Relaxed structures from a DFT study of Pb on S's site in free-standing monolayer 2H-MoS2

They can include metastable forms and reference structures, such as a clean host or a free molecule. Learned potentials proposed many of the starting structures, and made any amorphous part.

A slab (Mo36PbS71, charge +1, net moment 1 μB), relaxed in HSE06:
108
Lattice="18.902 0 0 -9.451 16.3696 0 0 0 19" pbc="T T F"
S -0.012 1.812 7.425
S 3.145 1.838 7.481
S 6.293 1.83 7.534
S 9.447 1.825 7.541
S 12.6 1.828 7.531
S 15.737 1.824 7.475
S 1.589 4.53 7.483
S 4.723 4.545 7.542
S 7.869 4.548 7.547
S 11.016 4.547 7.54
S 14.162 4.55 7.52
S -1.597 4.569 7.453
S -3.161 7.281 7.512
S 0.004 7.284 7.506
S 3.157 7.261 7.536
S 6.298 7.268 7.548
S 9.443 7.27 7.544
S 12.591 7.274 7.531
S -4.729 10.001 7.522
S -1.573 10.006 7.517
S 1.584 10.003 7.527
S 4.73 9.996 7.543
S 7.872 9.995 7.542
S 11.02 9.995 7.531
S -6.301 12.718 7.513
S -3.146 12.73 7.516
S 0.007 12.734 7.525
S 3.158 12.73 7.533
S 6.31 12.726 7.534
S 9.446 12.718 7.523
S -7.869 15.429 7.453
S 7.877 15.446 7.479
S -4.714 15.457 7.504
S -1.57 15.465 7.526
S 1.579 15.465 7.532
S 4.727 15.46 7.523
Mo 0.045 0.013 8.964
Mo 3.129 0.001 9.024
Mo 15.778 0.015 9.04
Mo 1.516 2.688 8.985
Mo -1.549 2.758 8.961
Mo -0.009 5.434 9.026
Mo 6.295 0.002 9.068
Mo 9.452 0.002 9.081
Mo 12.61 0.006 9.076
Mo 4.7 2.725 9.08
Mo 7.867 2.728 9.091
Mo 11.028 2.73 9.088
Mo 14.19 2.736 9.065
Mo 3.136 5.433 9.081
Mo -3.151 5.455 9.052
Mo 6.293 5.451 9.098
Mo 9.446 5.454 9.094
Mo 12.598 5.457 9.081
Mo -1.578 8.181 9.058
Mo 1.575 8.177 9.07
Mo 4.722 8.176 9.093
Mo 7.872 8.181 9.095
Mo 11.023 8.182 9.085
Mo 14.174 8.183 9.072
Mo -3.151 10.912 9.066
Mo 0.002 10.911 9.07
Mo 3.153 10.911 9.083
Mo 6.304 10.913 9.09
Mo 9.451 10.909 9.082
Mo 12.6 10.911 9.072
Mo -7.876 13.641 9.053
Mo -4.729 13.639 9.057
Mo -1.575 13.642 9.069
Mo 1.581 13.643 9.077
Mo 4.736 13.645 9.077
Mo 7.891 13.65 9.068
S 3.061 1.792 10.581
S 6.279 1.81 10.627
S 9.45 1.816 10.634
S 12.62 1.822 10.624
S 15.835 1.829 10.576
S -1.549 4.52 10.579
S 1.508 4.476 10.58
S 4.708 4.535 10.636
S 7.871 4.542 10.644
S 11.029 4.546 10.637
S 14.186 4.55 10.614
S -3.146 7.269 10.609
S -0.006 7.251 10.594
S 3.133 7.258 10.628
S 6.294 7.271 10.645
S 9.451 7.274 10.641
S 12.605 7.276 10.628
S -4.723 10.004 10.618
S -1.576 9.997 10.612
S 1.571 9.997 10.621
S 4.723 10.003 10.636
S 7.878 10.005 10.639
S 11.03 10.005 10.629
S -6.302 12.738 10.609
S -3.155 12.733 10.611
S -0.001 12.731 10.618
S 3.157 12.736 10.626
S 6.314 12.746 10.626
S 9.46 12.738 10.616
S -7.882 15.497 10.58
S -4.747 15.466 10.593
S -1.582 15.458 10.62
S 1.583 15.463 10.625
S 4.753 15.476 10.607
S 7.929 15.532 10.577
Pb -0.112 1.759 11.575

A slab (Mo36PbS71, net moment 2 μB), relaxed in HSE06:
108
Lattice="18.902 0 0 -9.451 16.3696 0 0 0 19" pbc="T T F"
S -0.001 1.818 7.502
S 3.168 1.816 7.515
S 15.733 1.817 7.514
S -1.583 4.563 7.515
S 1.582 4.563 7.515
S -7.866 15.445 7.514
S 7.865 15.445 7.514
S 4.718 15.455 7.55
S 6.304 1.822 7.558
S 9.45 1.821 7.566
S 12.596 1.822 7.558
S 4.729 4.549 7.559
S 7.877 4.548 7.568
S 11.024 4.548 7.568
S 14.171 4.549 7.559
S -3.156 7.277 7.559
S -0.001 7.284 7.55
S 3.155 7.277 7.558
S 6.302 7.275 7.568
S 9.45 7.275 7.572
S 12.598 7.276 7.569
S -4.728 10.002 7.567
S -1.577 10.006 7.56
S 1.576 10.006 7.56
S 4.727 10.002 7.566
S 7.876 10.001 7.568
S 11.025 10.001 7.569
S -6.302 12.726 7.559
S -3.15 12.729 7.56
S -0.001 12.731 7.561
S 3.148 12.729 7.56
S 6.301 12.725 7.558
S 9.45 12.726 7.559
S -4.718 15.455 7.55
S -1.573 15.459 7.56
S 1.572 15.46 7.56
Mo -0.001 0.003 9.022
Mo -1.572 2.726 9.022
Mo 1.571 2.726 9.022
Mo 3.142 0.004 9.078
Mo 6.3 0 9.103
Mo 9.45 -0.001 9.11
Mo 12.601 0 9.103
Mo 15.759 0.004 9.077
Mo 4.719 2.727 9.097
Mo 7.873 2.728 9.114
Mo 11.027 2.728 9.114
Mo 14.182 2.727 9.097
Mo -0.001 5.447 9.078
Mo -3.147 5.451 9.097
Mo 3.146 5.451 9.097
Mo 6.299 5.456 9.114
Mo 9.45 5.456 9.118
Mo 12.601 5.456 9.114
Mo -4.725 8.183 9.114
Mo -1.577 8.183 9.104
Mo 1.575 8.183 9.103
Mo 4.724 8.183 9.114
Mo 7.875 8.184 9.119
Mo 11.026 8.184 9.119
Mo -6.302 10.914 9.114
Mo -3.151 10.913 9.111
Mo -0.001 10.912 9.108
Mo 3.15 10.913 9.11
Mo 6.301 10.914 9.114
Mo 9.45 10.913 9.114
Mo -7.879 13.646 9.097
Mo -4.727 13.641 9.103
Mo -1.576 13.641 9.108
Mo 1.575 13.641 9.108
Mo 4.726 13.641 9.103
Mo 7.877 13.646 9.096
S 3.102 1.813 10.623
S 15.799 1.813 10.623
S -1.547 4.507 10.624
S 1.546 4.508 10.623
S 4.715 4.541 10.649
S 14.185 4.541 10.649
S -0.001 7.262 10.639
S 9.45 12.742 10.649
S -7.896 15.504 10.624
S -4.738 15.466 10.638
S 4.737 15.466 10.638
S 7.895 15.504 10.623
S 6.288 1.817 10.652
S 9.45 1.816 10.66
S 12.612 1.817 10.652
S 7.872 4.544 10.663
S 11.028 4.544 10.664
S -3.144 7.265 10.653
S 3.143 7.266 10.653
S 6.297 7.273 10.663
S 9.45 7.275 10.667
S 12.604 7.273 10.664
S -4.725 10.004 10.661
S -1.575 10 10.656
S 1.574 10 10.655
S 4.723 10.004 10.66
S 7.875 10.007 10.664
S 11.026 10.007 10.664
S -6.306 12.742 10.653
S -3.153 12.734 10.656
S 0 12.731 10.656
S 3.152 12.734 10.655
S 6.304 12.742 10.652
S -1.579 15.46 10.655
S 1.578 15.46 10.655
Pb -0.002 1.817 11.498

A slab (Mo36PbS71, charge +2), relaxed in rev-vdW-DF2:
108
Lattice="19.0201 0 0 -9.5101 16.4719 0 0 0 19" pbc="T T F"
S -0.001 1.829 7.337
S 3.179 1.853 7.416
S 15.839 1.853 7.416
S -1.611 4.571 7.416
S 1.61 4.571 7.416
S -7.941 15.535 7.416
S 7.939 15.535 7.416
S 6.339 1.844 7.487
S 9.509 1.839 7.496
S 12.679 1.844 7.487
S 4.765 4.581 7.488
S 7.927 4.58 7.5
S 11.091 4.58 7.5
S 14.254 4.581 7.488
S -3.183 7.313 7.487
S -0.001 7.323 7.468
S 3.182 7.313 7.487
S 6.345 7.32 7.5
S 9.509 7.32 7.505
S 12.673 7.32 7.5
S -4.764 10.06 7.496
S -1.591 10.062 7.484
S 1.59 10.062 7.484
S 4.763 10.06 7.496
S 7.927 10.06 7.5
S 11.091 10.06 7.5
S -6.353 12.803 7.487
S -3.176 12.807 7.484
S -0.001 12.81 7.484
S 3.175 12.807 7.484
S 6.352 12.803 7.487
S 9.509 12.798 7.488
S -4.753 15.554 7.468
S -1.586 15.562 7.484
S 1.584 15.562 7.484
S 4.751 15.554 7.469
Mo -0.001 0.051 8.927
Mo -1.54 2.718 8.927
Mo 1.539 2.718 8.927
Mo 3.133 0.02 8.995
Mo 6.33 0.007 9.047
Mo 12.689 0.007 9.047
Mo 15.886 0.02 8.995
Mo 4.735 2.748 9.048
Mo 14.284 2.748 9.048
Mo -0.001 5.447 8.995
Mo 3.163 5.471 9.048
Mo 15.855 5.471 9.048
Mo -1.588 8.222 9.046
Mo 1.587 8.222 9.047
Mo -4.768 13.73 9.047
Mo 4.766 13.73 9.047
Mo 7.937 13.74 9.048
Mo 11.081 13.74 9.048
Mo 9.509 0.004 9.057
Mo 7.92 2.749 9.066
Mo 11.098 2.749 9.067
Mo 6.341 5.49 9.069
Mo 9.509 5.491 9.074
Mo 12.678 5.491 9.069
Mo 4.756 8.229 9.066
Mo 7.925 8.234 9.074
Mo 11.093 8.235 9.074
Mo 14.263 8.229 9.066
Mo -3.175 10.978 9.057
Mo -0.001 10.975 9.051
Mo 3.173 10.978 9.057
Mo 6.345 10.982 9.066
Mo 9.509 10.979 9.069
Mo 12.674 10.982 9.066
Mo -1.59 13.728 9.051
Mo 1.589 13.728 9.051
S 3.075 1.821 10.563
S 6.32 1.829 10.621
S 9.509 1.828 10.632
S 12.699 1.829 10.621
S 15.944 1.821 10.563
S -1.531 4.496 10.563
S 1.53 4.496 10.563
S 4.746 4.57 10.622
S 7.922 4.573 10.641
S 11.096 4.573 10.641
S 14.272 4.57 10.622
S -3.161 7.303 10.621
S -0.001 7.278 10.592
S 3.16 7.303 10.621
S 6.337 7.319 10.641
S 9.509 7.32 10.645
S 12.682 7.319 10.641
S -4.755 10.066 10.632
S -1.584 10.055 10.618
S 1.583 10.055 10.618
S 4.753 10.066 10.632
S 7.924 10.068 10.641
S 11.095 10.068 10.641
S -6.35 12.827 10.621
S -3.179 12.817 10.618
S -0.001 12.81 10.616
S 3.177 12.817 10.618
S 6.349 12.827 10.621
S 9.509 12.82 10.622
S -7.966 15.642 10.563
S -4.792 15.576 10.592
S -1.595 15.559 10.618
S 1.594 15.559 10.618
S 4.79 15.576 10.592
S 7.965 15.642 10.563
Pb -0.006 1.828 11.663

A slab (Mo36PbS71, charge +1, net moment 1 μB), relaxed in rev-vdW-DF2:
108
Lattice="19.0201 0 0 -9.5101 16.4719 0 0 0 19" pbc="T T F"
S -0.001 1.818 7.413
S 3.161 1.846 7.477
S 6.33 1.844 7.53
S 9.509 1.839 7.538
S 12.688 1.844 7.53
S 15.857 1.846 7.477
S -1.606 4.582 7.452
S 1.604 4.58 7.453
S 4.759 4.573 7.524
S 7.925 4.574 7.537
S 11.094 4.574 7.537
S 14.26 4.574 7.523
S -3.18 7.32 7.509
S -0.001 7.337 7.489
S 3.179 7.32 7.51
S 6.342 7.314 7.527
S 9.509 7.312 7.533
S 12.676 7.314 7.527
S -4.759 10.061 7.517
S -1.589 10.073 7.507
S 1.588 10.073 7.507
S 4.758 10.061 7.517
S 7.924 10.054 7.52
S 11.095 10.054 7.52
S -6.341 12.8 7.506
S -3.172 12.814 7.513
S 0 12.821 7.515
S 3.171 12.815 7.513
S 6.341 12.8 7.507
S 9.51 12.792 7.502
S -7.92 15.531 7.451
S 7.92 15.532 7.452
S -4.754 15.56 7.507
S -1.586 15.568 7.523
S 1.585 15.568 7.523
S 4.753 15.56 7.507
Mo 3.137 0.005 9.044
Mo 15.883 0.006 9.044
Mo -1.516 2.762 8.985
Mo 1.514 2.758 8.987
Mo -0.001 5.476 9.029
Mo -9.508 16.47 8.972
Mo 6.328 0.006 9.087
Mo 9.51 0.005 9.097
Mo 12.691 0.006 9.087
Mo 4.726 2.749 9.089
Mo 7.917 2.747 9.106
Mo 11.102 2.747 9.106
Mo 14.293 2.749 9.089
Mo -3.161 5.484 9.074
Mo 3.159 5.483 9.075
Mo 6.335 5.489 9.101
Mo 9.509 5.488 9.107
Mo 12.683 5.489 9.101
Mo -4.755 8.232 9.088
Mo -1.587 8.235 9.068
Mo 1.586 8.235 9.069
Mo 4.753 8.232 9.089
Mo 7.924 8.231 9.097
Mo 11.095 8.231 9.097
Mo -3.173 10.982 9.081
Mo -0.001 10.983 9.076
Mo 3.172 10.983 9.081
Mo 6.342 10.979 9.085
Mo 9.51 10.973 9.084
Mo 12.677 10.978 9.085
Mo -4.764 13.729 9.075
Mo -1.589 13.731 9.084
Mo 1.588 13.732 9.084
Mo 4.764 13.729 9.075
Mo 7.932 13.725 9.061
Mo 11.088 13.724 9.061
S 3.057 1.825 10.604
S 15.962 1.827 10.604
S -1.534 4.545 10.611
S 1.532 4.543 10.61
S -3.159 7.315 10.645
S -0.001 7.303 10.619
S 3.157 7.314 10.645
S -1.584 10.063 10.642
S 1.583 10.063 10.642
S -6.35 12.819 10.643
S -3.178 12.816 10.647
S 0 12.812 10.648
S 3.178 12.816 10.647
S 6.35 12.819 10.643
S 9.51 12.813 10.637
S -7.958 15.596 10.606
S -4.786 15.568 10.632
S 4.786 15.568 10.632
S 7.959 15.597 10.604
S 6.313 1.83 10.661
S 9.509 1.83 10.671
S 12.706 1.83 10.661
S 4.736 4.575 10.656
S 7.919 4.575 10.675
S 11.1 4.575 10.675
S 14.283 4.575 10.656
S 6.333 7.322 10.665
S 9.509 7.322 10.67
S 12.686 7.322 10.665
S -4.754 10.067 10.653
S 4.753 10.067 10.653
S 7.924 10.067 10.658
S 11.095 10.067 10.658
S -1.595 15.559 10.656
S 1.594 15.559 10.656
Pb -0.005 1.764 11.587

A slab (Mo36PbS71, net moment 2 μB), relaxed in rev-vdW-DF2:
108
Lattice="19.0201 0 0 -9.5101 16.4719 0 0 0 19" pbc="T T F"
S 0.001 1.83 7.484
S 3.182 1.832 7.494
S 6.342 1.834 7.53
S 9.509 1.833 7.535
S 12.677 1.834 7.526
S 15.839 1.832 7.489
S -1.592 4.586 7.488
S 1.593 4.584 7.492
S 4.759 4.577 7.531
S 7.925 4.576 7.539
S 11.093 4.577 7.536
S 14.261 4.578 7.526
S -3.175 7.323 7.526
S 0.001 7.327 7.519
S 3.175 7.321 7.529
S 6.341 7.321 7.539
S 9.509 7.321 7.541
S 12.678 7.322 7.536
S -4.758 10.066 7.535
S -1.586 10.068 7.528
S 1.587 10.068 7.528
S 4.758 10.065 7.535
S 7.926 10.065 7.538
S 11.094 10.065 7.538
S -6.342 12.808 7.53
S -3.17 12.81 7.53
S 0 12.812 7.529
S 3.17 12.809 7.528
S 6.343 12.808 7.528
S 9.511 12.808 7.531
S -7.92 15.546 7.495
S 7.922 15.547 7.492
S -4.75 15.554 7.522
S -1.584 15.557 7.53
S 1.583 15.557 7.528
S 4.751 15.553 7.519
Mo 0 0.011 9.027
Mo -1.577 2.742 9.024
Mo 1.577 2.741 9.027
Mo 3.162 0.006 9.074
Mo 6.339 0.001 9.095
Mo 9.51 0 9.099
Mo 12.682 0.001 9.091
Mo 15.86 0.006 9.069
Mo 4.749 2.744 9.091
Mo 7.923 2.745 9.104
Mo 11.097 2.745 9.101
Mo 14.271 2.744 9.085
Mo -3.166 5.486 9.085
Mo -0.001 5.48 9.07
Mo 3.166 5.486 9.089
Mo 6.339 5.49 9.105
Mo 9.51 5.49 9.107
Mo 12.681 5.49 9.101
Mo -4.754 8.235 9.101
Mo -1.585 8.235 9.091
Mo 1.585 8.234 9.092
Mo 4.754 8.235 9.104
Mo 7.925 8.236 9.108
Mo 11.095 8.236 9.107
Mo -6.341 10.983 9.104
Mo -3.17 10.981 9.099
Mo 0 10.981 9.096
Mo 3.17 10.981 9.099
Mo 6.341 10.983 9.103
Mo 9.51 10.983 9.105
Mo -7.927 13.733 9.09
Mo -4.756 13.727 9.095
Mo -1.585 13.727 9.097
Mo 1.586 13.727 9.096
Mo 4.757 13.727 9.092
Mo 7.928 13.734 9.089
S 3.123 1.825 10.64
S 15.896 1.825 10.635
S -1.558 4.539 10.635
S 1.555 4.538 10.638
S -0.001 7.308 10.648
S -7.943 15.602 10.639
S 4.767 15.564 10.648
S 7.943 15.602 10.637
S 6.329 1.828 10.665
S 9.511 1.828 10.669
S 12.692 1.829 10.66
S 4.746 4.571 10.662
S 7.923 4.573 10.674
S 11.099 4.573 10.671
S 14.275 4.57 10.657
S -3.163 7.312 10.66
S 3.162 7.313 10.663
S 6.337 7.32 10.674
S 9.511 7.321 10.676
S 12.684 7.319 10.672
S -4.753 10.066 10.669
S -1.583 10.062 10.663
S 1.584 10.063 10.663
S 4.753 10.068 10.67
S 7.924 10.07 10.674
S 11.096 10.069 10.674
S -6.344 12.822 10.665
S -3.172 12.813 10.665
S 0.001 12.811 10.663
S 3.173 12.815 10.663
S 6.344 12.823 10.663
S 9.51 12.822 10.662
S -4.766 15.563 10.652
S -1.587 15.557 10.665
S 1.589 15.557 10.663
Pb -0.002 1.833 11.516

A slab (Mo36PbS71, charge -1, net moment 1 μB), relaxed in rev-vdW-DF2:
108
Lattice="19.0201 0 0 -9.5101 16.4719 0 0 0 19" pbc="T T F"
S 3.198 1.823 7.531
S 6.353 1.827 7.549
S 15.825 1.82 7.525
S -1.578 4.571 7.549
S 1.59 4.593 7.538
S 4.765 4.582 7.549
S 4.737 15.546 7.541
S -7.924 15.568 7.547
S 7.911 15.55 7.531
S 0.005 1.837 7.557
S 9.512 1.828 7.556
S 12.67 1.827 7.55
S 7.933 4.578 7.56
S 11.099 4.578 7.564
S 14.268 4.577 7.561
S -3.169 7.316 7.568
S -0.001 7.32 7.56
S 3.173 7.329 7.555
S 6.345 7.328 7.562
S 9.516 7.327 7.569
S 12.684 7.324 7.572
S -4.757 10.066 7.573
S -1.588 10.063 7.566
S 1.582 10.065 7.56
S 4.756 10.069 7.562
S 7.929 10.073 7.568
S 11.097 10.073 7.574
S -6.345 12.817 7.568
S -3.172 12.807 7.564
S -0.005 12.805 7.559
S 3.162 12.805 7.554
S 6.337 12.809 7.557
S 9.512 12.82 7.567
S -1.584 15.55 7.555
S 1.576 15.549 7.551
S -4.75 15.552 7.553
Mo 3.184 0.014 9.116
Mo 18.984 0.016 9.084
Mo 1.622 2.748 9.077
Mo 4.769 2.745 9.108
Mo 7.93 2.744 9.124
Mo 11.094 2.742 9.125
Mo 14.258 2.735 9.114
Mo 17.408 2.701 9.081
Mo -3.162 5.48 9.126
Mo 0.013 5.487 9.121
Mo 3.176 5.496 9.112
Mo 6.346 5.494 9.123
Mo 9.514 5.492 9.132
Mo 12.684 5.489 9.133
Mo -4.75 8.234 9.14
Mo -1.582 8.233 9.132
Mo 1.585 8.237 9.126
Mo 4.756 8.239 9.128
Mo 7.928 8.241 9.134
Mo 11.098 8.24 9.14
Mo -6.339 10.989 9.14
Mo -3.169 10.981 9.136
Mo -0.002 10.979 9.13
Mo 3.166 10.98 9.127
Mo 6.338 10.986 9.131
Mo 9.51 10.991 9.137
Mo -7.928 13.744 9.129
Mo -4.753 13.73 9.13
Mo -1.585 13.724 9.128
Mo 1.579 13.722 9.123
Mo 4.745 13.723 9.119
Mo 7.917 13.735 9.121
Mo -3.164 16.469 9.12
Mo -0.002 16.468 9.123
Mo 3.16 16.465 9.116
Mo 6.321 16.468 9.105
S 3.165 1.835 10.682
S 6.341 1.828 10.687
S 9.511 1.826 10.692
S 12.681 1.821 10.688
S 15.858 1.805 10.685
S -1.558 4.52 10.674
S 1.587 4.549 10.679
S 4.756 4.573 10.68
S 7.926 4.574 10.694
S 11.098 4.57 10.697
S 14.274 4.561 10.69
S -3.16 7.307 10.701
S 0.005 7.313 10.693
S 3.168 7.317 10.691
S 6.34 7.321 10.696
S 9.511 7.322 10.702
S 12.684 7.317 10.705
S -4.753 10.068 10.706
S -1.583 10.063 10.701
S 1.584 10.063 10.696
S 4.752 10.069 10.697
S 7.923 10.074 10.701
S 11.095 10.074 10.706
S -6.344 12.83 10.701
S -3.17 12.814 10.7
S -0.001 12.81 10.696
S 3.165 12.811 10.692
S 6.334 12.822 10.692
S 9.505 12.833 10.695
S -7.947 15.617 10.675
S -4.753 15.563 10.689
S -1.585 15.556 10.692
S 1.582 15.553 10.689
S 4.745 15.554 10.681
S 7.912 15.595 10.683
Pb 0.026 1.858 11.475

A slab (Mo36PbS71, charge -2), relaxed in rev-vdW-DF2:
108
Lattice="19.0201 0 0 -9.5101 16.4719 0 0 0 19" pbc="T T F"
S 0 1.83 7.62
S 3.182 1.814 7.568
S 6.345 1.825 7.572
S 9.511 1.827 7.576
S 12.677 1.825 7.574
S 15.84 1.814 7.571
S -1.576 4.594 7.57
S 1.576 4.593 7.57
S 4.752 4.574 7.575
S 7.925 4.573 7.579
S 11.097 4.573 7.58
S 14.269 4.573 7.578
S -3.167 7.327 7.575
S 0 7.332 7.57
S 3.167 7.327 7.573
S 6.337 7.321 7.58
S 9.511 7.321 7.582
S 12.684 7.321 7.581
S -4.752 10.067 7.577
S -1.583 10.071 7.574
S 1.583 10.072 7.574
S 4.752 10.068 7.577
S 7.923 10.068 7.58
S 11.097 10.068 7.58
S -6.333 12.81 7.572
S -3.163 12.81 7.572
S 0.001 12.811 7.572
S 3.164 12.81 7.574
S 6.333 12.811 7.574
S 9.51 12.815 7.576
S -7.906 15.556 7.569
S -4.745 15.551 7.567
S -1.58 15.552 7.572
S 1.582 15.552 7.573
S 4.746 15.551 7.57
S 7.905 15.555 7.569
Mo 4.761 2.736 9.134
Mo 7.926 2.739 9.144
Mo 11.095 2.739 9.145
Mo 14.26 2.736 9.136
Mo 1.609 2.757 9.121
Mo 17.413 2.759 9.122
Mo -3.165 5.5 9.137
Mo 0 5.513 9.146
Mo 3.166 5.5 9.135
Mo 6.337 5.488 9.142
Mo 9.51 5.488 9.147
Mo 12.684 5.489 9.144
Mo -4.75 8.239 9.146
Mo -1.582 8.247 9.142
Mo 1.582 8.246 9.141
Mo 4.751 8.239 9.145
Mo 7.923 8.237 9.147
Mo 11.097 8.237 9.147
Mo -6.334 10.983 9.144
Mo -3.165 10.984 9.143
Mo 0 10.986 9.143
Mo 3.166 10.984 9.143
Mo 6.335 10.983 9.145
Mo 9.51 10.985 9.143
Mo -7.914 13.726 9.134
Mo -4.744 13.724 9.139
Mo -1.58 13.724 9.142
Mo 1.581 13.724 9.143
Mo 4.744 13.724 9.141
Mo 7.915 13.726 9.135
Mo 9.509 16.445 9.121
Mo -6.32 16.461 9.143
Mo -3.162 16.464 9.139
Mo 0 16.467 9.142
Mo 3.163 16.464 9.141
Mo 6.322 16.46 9.145
S 3.155 1.822 10.708
S 6.338 1.822 10.708
S 9.51 1.825 10.711
S 12.683 1.822 10.71
S 15.867 1.822 10.71
S -1.569 4.565 10.71
S 1.57 4.564 10.709
S 4.744 4.569 10.7
S 7.921 4.571 10.71
S 11.099 4.572 10.711
S 14.277 4.569 10.702
S -3.161 7.323 10.711
S 0.001 7.334 10.712
S 3.162 7.322 10.71
S 6.335 7.319 10.71
S 9.51 7.321 10.713
S 12.685 7.32 10.712
S -4.75 10.069 10.712
S -1.583 10.071 10.712
S 1.583 10.07 10.712
S 4.751 10.068 10.712
S 7.924 10.071 10.711
S 11.097 10.071 10.711
S -6.334 12.818 10.708
S -3.165 12.811 10.71
S 0 12.812 10.712
S 3.165 12.811 10.712
S 6.335 12.817 10.71
S 9.511 12.824 10.7
S -4.742 15.55 10.71
S 4.743 15.55 10.712
S -7.925 15.575 10.707
S -1.582 15.553 10.71
S 1.582 15.553 10.711
S 7.927 15.574 10.71
Pb 0.001 1.829 11.433
